Relaxed structures: Bi2Te3 on HfNBr

In the stack, the two sheets are strained by up to about 3% to share a cell.

The stack (Bi6Br8Hf8N8Te9), relaxed in r2SCAN+rVV10:
39
Lattice="7.3903 0 0 -3.6951 6.4002 0 0 0 31.6844" pbc="T T F"
Br 1.848 1.066 7.063
Br 5.543 1.067 7.063
Br 0 4.267 7.063
Br 3.695 4.267 7.063
Hf 0 0 9.004
Hf 3.694 0 9.004
Hf -1.846 3.199 9.004
Hf 1.847 3.201 9.004
N 0.002 2.133 9.409
N 3.696 2.134 9.411
N -1.848 5.332 9.41
N 1.846 5.335 9.41
N 3.693 0 11.117
N 7.389 0 11.116
N -1.844 3.198 11.117
N 1.847 3.202 11.117
Hf 0 2.133 11.523
Hf 3.695 2.133 11.521
Hf -1.847 5.333 11.522
Hf 1.847 5.334 11.522
Br 1.837 1.077 13.461
Br 5.536 1.057 13.466
Br 0.003 4.27 13.473
Br 3.709 4.264 13.452
Te 2.782 0.161 17.042
Te -0.916 2.311 17.038
Te 2.759 4.439 17.053
Bi 0.311 0.174 18.81
Bi 4.007 2.301 18.809
Bi 0.306 4.436 18.819
Te 5.24 0.172 20.906
Te 1.545 2.301 20.906
Te -2.159 4.437 20.908
Bi 2.773 0.17 23.001
Bi -0.922 2.304 23.003
Bi 2.774 4.437 23.002
Te 0.31 0.17 24.769
Te 4.005 2.304 24.77
Te 0.31 4.437 24.77
